Relaxed structures: Fm-3m Ba2MgWO6(111) on R-3m Ba3As2O8(0001)

2 cells of Ba2MgWO6(111) on 2 of Ba3As2O8(0001), with [1-10] along [1-210]; the film is strained by +0.7% and +0.7% in the plane and −0.2% along its normal. The learned potential PET-MAD placed the film on the substrate, for up to three pairs of terminations. DFT then relaxed up to 6 Å on each side of the interface, with the rest of the substrate held and the rest of the film rigid, and the same atoms of each slab alone.

The interface (12 As, 34 Ba, 8 Mg, 96 O and 8 W atoms), relaxed in r2SCAN+rVV10:
158
Lattice="5.7519 0 0 0 9.9625 0 0 0 51.84" pbc="T T F"
Ba 2.88 4.979 6.652
Ba 0.004 9.96 6.652
O 2.861 0.076 7.079
O 4.256 2.444 7.087
O 1.511 2.469 7.09
O 5.737 5.057 7.079
O 1.38 7.425 7.087
O 4.387 7.45 7.09
As 2.876 1.66 7.68
As 0.001 6.641 7.68
O 2.876 4.978 9.108
O 0 9.959 9.108
Ba 0.002 3.325 9.166
Ba 2.877 8.307 9.166
O 2.876 1.651 9.376
O 0 6.632 9.376
As 0 0 10.801
As 2.876 4.981 10.801
O 0 1.603 11.357
O 1.488 4.18 11.357
O 4.264 4.18 11.357
O 2.876 6.584 11.357
O 1.388 9.161 11.357
O 4.364 9.161 11.357
Ba 2.876 1.66 11.925
Ba 0 6.642 11.925
Ba 0 3.321 13.572
Ba 2.876 8.302 13.572
O 1.388 0.801 14.14
O 4.364 0.801 14.14
O 2.876 3.378 14.14
O 1.488 5.783 14.14
O 4.264 5.783 14.14
O 0 8.36 14.14
As 0 0 14.72
As 2.876 4.981 14.72
O 0 3.321 16.151
O 2.876 8.302 16.151
Ba 2.876 1.66 16.282
Ba 0 6.642 16.282
O 0 0 16.414
O 2.876 4.981 16.414
As 0 3.321 17.845
As 2.876 8.302 17.845
O 1.388 2.519 18.425
O 4.364 2.519 18.425
O 0 4.924 18.425
O 1.488 7.501 18.425
O 4.264 7.501 18.425
O 2.876 9.905 18.425
Ba 0 0 18.993
Ba 2.876 4.981 18.993
Ba 2.876 1.66 20.64
Ba 0 6.642 20.64
O 0 1.72 21.22
O 1.378 4.127 21.197
O 4.372 4.127 21.193
O 2.876 6.705 21.222
O 1.487 9.102 21.21
O 4.265 9.102 21.214
As 5.75 3.324 21.781
As 2.875 8.309 21.776
O 2.868 1.992 23.196
Ba 2.878 4.962 23.347
O 5.747 6.428 23.279
Ba 0.004 9.942 23.42
O 5.745 3.328 23.46
O 2.871 8.342 23.458
As 2.875 1.786 24.859
As 5.751 6.541 24.956
O 1.53 0.948 25.429
O 4.223 0.948 25.422
O 0 8.134 25.493
O 1.379 5.785 25.637
O 4.372 5.787 25.64
O 2.877 3.306 25.663
Ba 5.751 3.191 26.057
Ba 2.876 8.464 26.065
Mg 2.875 5.011 27.142
Ba 2.874 1.61 28.322
O 5.749 1.848 28.34
O 1.372 4.155 28.255
O 4.377 4.156 28.257
O 2.874 6.718 28.26
Ba 5.751 6.764 28.333
O 1.551 9.064 28.359
O 4.197 9.064 28.358
W 5.751 3.361 29.424
W 2.875 8.322 29.449
Ba 5.751 0.021 30.503
O 1.381 2.584 30.521
O 4.37 2.585 30.524
O 0 4.96 30.517
Ba 2.875 5.02 30.591
O 1.499 7.495 30.559
O 4.251 7.494 30.556
O 2.876 9.906 30.562
Mg 2.875 1.686 31.777
Mg 5.751 6.669 31.764
Ba 0 3.346 32.922
Ba 2.876 8.327 32.922
O 1.365 0.82 32.966
O 4.391 0.811 32.968
O 2.867 3.426 32.966
O 1.515 5.793 32.968
O 4.241 5.801 32.966
O 5.743 8.407 32.966
W 0 0.025 34.082
W 2.876 5.006 34.082
O 0.01 1.603 35.197
Ba 2.877 1.684 35.242
O 1.512 4.209 35.197
O 4.234 4.22 35.199
O 2.886 6.585 35.197
Ba 0.001 6.666 35.242
O 1.358 9.201 35.199
O 4.388 9.19 35.197
Mg 0.001 3.345 36.409
Mg 2.877 8.327 36.409
Ba 0 0.025 37.574
O 2.867 0.105 37.618
O 1.515 2.472 37.62
O 4.241 2.48 37.619
Ba 2.876 5.006 37.574
O 5.743 5.087 37.618
O 1.365 7.462 37.619
O 4.391 7.453 37.62
W 2.876 1.685 38.734
W 0 6.666 38.734
O 1.512 0.888 39.849
O 2.886 3.264 39.849
O 4.388 5.869 39.849
O 0.01 8.245 39.849
O 4.234 0.899 39.851
Ba 0.001 3.345 39.894
O 1.358 5.881 39.851
Ba 2.877 8.326 39.894
Mg 0.002 0.027 41.065
Mg 2.877 5.004 41.079
Ba 0.001 6.644 42.11
Ba 2.879 1.694 42.279
O 0.001 1.753 42.253
O 1.369 4.184 42.266
O 4.385 4.182 42.269
O 2.876 6.723 42.346
O 1.486 9.084 42.333
O 4.267 9.085 42.327
W 0.003 3.308 43.413
W 2.878 8.367 43.461
O 1.357 2.574 44.411
O 4.401 2.575 44.413
Ba 2.881 4.839 44.414
Ba 0.002 0.179 44.525
O 2.879 9.878 44.474
O 0.002 4.917 44.563
O 1.534 7.541 44.622
O 4.233 7.541 44.613
Mg 0.004 6.662 45.173

The strained slab of Fm-3m Ba2MgWO6(111) alone (16 Ba, 8 Mg, 48 O and 8 W atoms), relaxed in r2SCAN+rVV10:
80
Lattice="5.7519 0 0 0 9.9625 0 0 0 30.72" pbc="T T F"
Mg 2.873 5.014 6.573
O 1.354 4.133 7.154
O 4.392 4.137 7.158
O 2.871 6.75 7.21
Ba 2.875 1.552 7.256
O 5.745 1.797 7.3
O 4.228 9.099 7.348
Ba 5.749 6.826 7.367
O 1.519 9.102 7.351
W 5.75 3.311 8.307
W 2.874 8.372 8.348
O 1.39 2.591 9.439
O 4.359 2.593 9.444
O 0 4.953 9.425
Ba 5.75 0.023 9.497
O 1.505 7.495 9.506
O 4.242 7.494 9.503
O 2.876 9.928 9.515
Ba 2.875 5.035 9.646
Mg 2.874 1.689 10.708
Mg 5.75 6.674 10.694
O 1.364 0.826 11.919
O 4.391 0.818 11.92
O 2.866 3.432 11.919
Ba 5.751 3.352 11.874
O 1.515 5.799 11.92
O 4.24 5.807 11.919
Ba 2.875 8.333 11.874
O 5.742 8.414 11.919
W 0 0.031 13.035
W 2.876 5.012 13.035
O 1.511 4.215 14.149
O 4.387 9.196 14.149
O 0.009 1.61 14.15
Ba 2.876 1.69 14.195
O 4.234 4.226 14.152
O 2.885 6.591 14.15
Ba 0 6.672 14.195
O 1.357 9.207 14.152
Mg 0 3.352 15.362
Mg 2.876 8.333 15.362
Ba 5.751 0.031 16.527
Ba 2.875 5.012 16.527
O 2.866 0.111 16.571
O 1.515 2.478 16.573
O 4.24 2.486 16.572
O 5.742 5.093 16.571
O 1.364 7.468 16.572
O 4.391 7.459 16.573
W 2.876 1.691 17.687
W 0 6.672 17.687
O 1.511 0.894 18.802
O 4.234 0.905 18.804
O 2.885 3.27 18.802
Ba 0 3.351 18.847
O 1.357 5.887 18.804
O 4.387 5.875 18.802
O 0.009 8.251 18.802
Ba 2.876 8.332 18.847
Mg 0.001 0.034 20.018
Mg 2.877 5.01 20.032
Ba 0 6.65 21.063
Ba 2.878 1.7 21.232
O 0 1.759 21.206
O 1.369 4.19 21.219
O 4.385 4.188 21.222
O 2.876 6.729 21.299
O 1.486 9.09 21.286
O 4.267 9.091 21.28
W 0.002 3.314 22.366
W 2.878 8.373 22.414
O 1.357 2.58 23.364
O 4.401 2.581 23.366
Ba 2.881 4.846 23.367
O 2.878 9.884 23.427
Ba 0.001 0.185 23.478
O 0.001 4.923 23.516
O 1.533 7.547 23.575
O 4.232 7.547 23.566
Mg 0.003 6.669 24.126
